Relaxed structures: C2/m NbTe2(20-1) on P-6m2 MoC(11-20)

4 cells of NbTe2(20-1) on 10 of MoC(11-20), with [132] along [1-10-1]; the film is strained by +3.9% and −4.6% in the plane and +1.1% along its normal. The learned potential PET-MAD placed the film on the substrate, for up to three pairs of terminations. DFT then relaxed up to 6 Å on each side of the interface, with the rest of the substrate held and the rest of the film rigid, and the same atoms of each slab alone.

The interface (80 C, 80 Mo, 24 Nb and 48 Te atoms), relaxed in r2SCAN+rVV10:
232
Lattice="-5.6394 10.0763 0 -8.459 -10.0763 0 0 0 38.4" pbc="T T F"
Mo -8.46 -7.625 7.656
Mo -11.279 -2.587 7.656
Mo -8.46 -2.587 7.656
Mo -5.64 -2.587 7.656
Mo -2.82 -2.587 7.656
Mo -11.279 2.451 7.656
Mo -8.46 2.451 7.656
Mo -5.64 2.451 7.656
Mo -2.82 2.451 7.656
Mo -5.64 7.489 7.656
C -9.87 -4.029 7.761
C -7.05 -4.029 7.761
C -4.23 -4.029 7.761
C -12.69 1.009 7.761
C -9.87 1.009 7.761
C -7.05 1.009 7.761
C -4.23 1.009 7.761
C -1.411 1.009 7.761
C -7.05 6.047 7.761
C -4.23 6.047 7.761
Mo -8.459 -10.056 8.998
C -9.871 -6.685 9.001
C -7.052 -6.685 9.001
Mo -11.279 -5.017 8.998
Mo -8.459 -5.017 8.998
Mo -5.639 -5.017 8.998
C -12.691 -1.647 9.001
C -9.871 -1.647 9.001
C -7.052 -1.647 9.001
C -4.232 -1.647 9.001
C -1.412 -1.647 9.001
Mo -11.279 0.021 8.998
Mo -8.459 0.021 8.998
Mo -5.639 0.021 8.998
Mo -2.82 0.021 8.998
C -9.871 3.391 9.001
C -7.052 3.391 9.001
C -4.232 3.391 9.001
Mo -8.459 5.059 8.998
Mo -5.639 5.059 8.998
Mo -8.459 -7.554 10.463
C -9.871 -4.202 10.468
C -7.052 -4.202 10.468
C -4.232 -4.202 10.468
Mo -11.279 -2.516 10.463
Mo -8.459 -2.516 10.463
Mo -5.64 -2.516 10.463
Mo -2.82 -2.516 10.463
C -12.691 0.836 10.468
C -9.871 0.836 10.468
C -7.051 0.836 10.468
C -4.232 0.836 10.468
C -1.412 0.836 10.468
Mo -11.279 2.522 10.463
Mo -8.459 2.522 10.463
Mo -5.64 2.522 10.463
Mo -2.82 2.522 10.463
C -7.052 5.874 10.468
C -4.232 5.874 10.468
Mo -5.64 7.56 10.463
Mo -8.458 -10.074 11.903
C -9.871 -6.715 11.911
C -7.051 -6.715 11.911
Mo -11.278 -5.036 11.903
Mo -8.458 -5.036 11.903
Mo -5.638 -5.036 11.903
C -12.691 -1.676 11.911
C -9.871 -1.676 11.911
C -7.051 -1.676 11.911
C -4.232 -1.676 11.911
C -1.412 -1.676 11.911
Mo -11.278 0.002 11.903
Mo -8.458 0.002 11.903
Mo -5.638 0.002 11.903
Mo -2.819 0.002 11.903
C -9.871 3.362 11.911
C -7.051 3.362 11.911
C -4.232 3.362 11.911
Mo -8.458 5.04 11.903
Mo -5.638 5.04 11.903
C -7.054 0.847 13.348
C -4.229 0.849 13.343
Mo -8.459 -7.552 13.363
C -9.872 -4.194 13.361
C -7.051 -4.195 13.359
C -4.228 -4.196 13.36
Mo -11.279 -2.515 13.368
Mo -8.459 -2.517 13.367
Mo -5.639 -2.519 13.365
Mo -2.82 -2.519 13.366
C -12.686 0.847 13.358
C -9.873 0.847 13.356
C -1.405 0.847 13.35
Mo -11.28 2.525 13.366
Mo -8.461 2.523 13.361
Mo -5.64 2.521 13.352
Mo -2.819 2.522 13.353
C -7.046 5.881 13.361
C -4.23 5.882 13.362
Mo -5.64 7.56 13.368
Mo -8.458 -10.061 14.807
C -9.867 -6.703 14.793
C -7.05 -6.7 14.808
Mo -11.279 -5.031 14.819
Mo -8.46 -5.029 14.811
Mo -5.639 -5.028 14.809
C -12.689 -1.67 14.816
C -9.869 -1.67 14.815
C -7.049 -1.673 14.809
C -4.23 -1.674 14.808
C -1.411 -1.672 14.814
Mo -11.28 0.018 14.814
Mo -8.459 0.01 14.801
Mo -5.638 0.005 14.792
Mo -2.821 0.006 14.794
C -9.87 3.374 14.806
C -7.052 3.371 14.791
C -4.23 3.366 14.78
Mo -8.458 5.046 14.811
Mo -5.639 5.044 14.819
C -4.227 0.831 16.247
Mo -5.636 2.529 16.238
Mo -2.824 2.53 16.241
Mo -8.468 -7.541 16.265
C -9.875 -4.178 16.295
C -7.048 -4.176 16.289
C -4.226 -4.178 16.29
Mo -11.282 -2.492 16.274
Mo -8.464 -2.496 16.277
Mo -5.639 -2.493 16.27
Mo -2.814 -2.494 16.277
C -7.063 0.839 16.261
C -1.392 0.845 16.266
C -12.682 0.857 16.29
C -9.883 0.855 16.284
Mo -11.28 2.54 16.274
Mo -8.451 2.532 16.261
C -7.044 5.898 16.297
C -4.232 5.895 16.3
Mo -5.635 7.585 16.275
C -4.23 3.512 17.386
C -9.892 -6.553 17.454
C -7.058 -6.545 17.499
C -12.685 -1.502 17.502
C -9.87 -1.501 17.515
C -7.05 -1.488 17.525
C -4.232 -1.485 17.53
C -1.409 -1.488 17.517
C -9.857 3.524 17.5
C -7.028 3.513 17.454
Mo -8.448 -5.076 17.685
Mo -5.635 -5.081 17.683
Mo -11.279 -0.038 17.682
Mo -8.467 -0.041 17.662
Mo -5.64 -0.042 17.657
Mo -2.81 -0.038 17.658
Mo -8.463 4.989 17.685
Mo -5.638 5.013 17.685
Mo -2.821 5.018 17.687
Mo -5.63 10.044 17.672
Te -7.493 -3.301 19.925
Te -3.935 -3.313 19.918
Te -11.001 -3.209 19.946
Te -6.06 6.855 19.934
Te -4.21 3.819 20.072
Te -9.079 -6.26 20.179
Te -5.625 -6.26 20.235
Te -7.803 3.812 20.191
Te -12.879 0.223 20.356
Te -9.3 0.232 20.402
Te -5.808 0.269 20.442
Te -2.339 0.255 20.427
Nb -5.726 -2.405 21.829
Nb -9.232 -2.42 21.872
Nb -2.21 -2.404 21.852
Nb -4.32 7.659 21.874
Nb -9.041 -8.17 22.012
Nb -10.893 -5.225 22.042
Nb -11.122 1.884 22.024
Nb -7.6 1.909 22.03
Nb -4.104 1.938 22.003
Nb -6.01 4.87 22.041
Nb -7.37 -5.169 22.138
Nb -9.552 4.903 22.141
Te -11.035 -0.746 23.345
Te -6.101 9.347 23.339
Te -7.513 -0.734 23.366
Te -3.995 -0.711 23.351
Te -4.223 5.924 23.933
Te -7.279 -7.395 23.96
Te -9.18 -4.139 23.976
Te -5.64 -4.085 24.003
Te -9.396 2.698 23.979
Te -5.865 2.728 23.962
Te -2.347 2.709 23.95
Te -7.736 5.959 23.962
Te -10.896 -2.844 26.84
Te -7.371 -2.844 26.84
Te -3.846 -2.844 26.84
Te -12.782 0.319 26.803
Te -9.258 0.319 26.803
Te -5.733 0.319 26.803
Te -2.209 0.319 26.803
Te -5.961 7.232 26.84
Te -8.99 -6.341 27.322
Te -5.465 -6.341 27.322
Te -7.58 3.735 27.322
Te -4.055 3.735 27.322
Nb -8.917 -8.987 28.734
Nb -11.032 1.089 28.734
Nb -7.507 1.089 28.734
Nb -3.982 1.089 28.734
Nb -10.78 -4.679 28.794
Nb -7.255 -4.679 28.794
Nb -12.666 -1.793 28.771
Nb -9.142 -1.793 28.771
Nb -5.617 -1.793 28.771
Nb -2.093 -1.792 28.771
Nb -9.37 5.397 28.794
Nb -5.845 5.397 28.794
Te -7.173 -7.322 30.237
Te -9.287 2.754 30.237
Te -5.763 2.754 30.237
Te -2.238 2.754 30.237
Te -9.028 -3.904 30.735
Te -5.503 -3.904 30.735
Te -10.92 -0.716 30.713
Te -7.396 -0.716 30.713
Te -3.871 -0.716 30.713
Te -7.618 6.173 30.735
Te -4.093 6.173 30.735
Te -5.986 9.361 30.713

The strained slab of C2/m NbTe2(20-1) alone (24 Nb and 48 Te atoms), relaxed in r2SCAN+rVV10:
72
Lattice="-5.6394 10.0763 0 -8.459 -10.0763 0 0 0 24" pbc="T T F"
Te -11.019 -3.175 6.646
Te -7.494 -3.175 6.646
Te -3.97 -3.175 6.646
Te -6.085 6.901 6.646
Te -9.149 -6.377 6.696
Te -5.624 -6.377 6.696
Te -7.739 3.699 6.696
Te -4.214 3.699 6.696
Te -12.903 0.236 7.186
Te -9.378 0.236 7.186
Te -5.854 0.236 7.186
Te -2.329 0.236 7.186
Nb -10.927 -5.283 8.644
Nb -7.402 -5.283 8.644
Nb -9.273 -2.405 8.61
Nb -5.748 -2.405 8.61
Nb -2.224 -2.405 8.61
Nb -9.517 4.793 8.644
Nb -5.992 4.793 8.644
Nb -4.338 7.672 8.61
Nb -9.053 -8.179 8.708
Nb -11.168 1.897 8.708
Nb -7.644 1.897 8.708
Nb -4.119 1.897 8.708
Te -11.066 -0.742 10.084
Te -7.542 -0.742 10.084
Te -4.017 -0.742 10.084
Te -6.132 9.335 10.084
Te -7.309 -7.37 10.632
Te -9.173 -4.235 10.578
Te -5.648 -4.235 10.578
Te -9.424 2.706 10.632
Te -5.899 2.706 10.632
Te -2.375 2.706 10.632
Te -7.763 5.841 10.578
Te -4.239 5.841 10.578
Te -10.915 -2.812 13.429
Te -7.391 -2.812 13.429
Te -3.866 -2.812 13.429
Te -12.802 0.35 13.392
Te -9.277 0.35 13.392
Te -5.753 0.35 13.392
Te -2.228 0.35 13.392
Te -5.981 7.264 13.429
Te -9.009 -6.309 13.911
Te -5.485 -6.309 13.911
Te -7.599 3.767 13.911
Te -4.075 3.767 13.911
Nb -8.937 -8.956 15.323
Nb -11.051 1.121 15.323
Nb -7.527 1.121 15.323
Nb -4.002 1.121 15.323
Nb -10.799 -4.648 15.383
Nb -7.275 -4.648 15.383
Nb -12.686 -1.761 15.36
Nb -9.162 -1.761 15.36
Nb -5.637 -1.761 15.36
Nb -2.112 -1.761 15.36
Nb -9.389 5.428 15.383
Nb -5.865 5.428 15.383
Te -7.192 -7.29 16.826
Te -9.307 2.786 16.826
Te -5.782 2.786 16.826
Te -2.258 2.786 16.826
Te -9.047 -3.872 17.325
Te -5.523 -3.872 17.325
Te -10.94 -0.684 17.302
Te -7.415 -0.684 17.302
Te -3.89 -0.684 17.302
Te -7.638 6.204 17.325
Te -4.113 6.204 17.325
Te -6.005 9.392 17.302
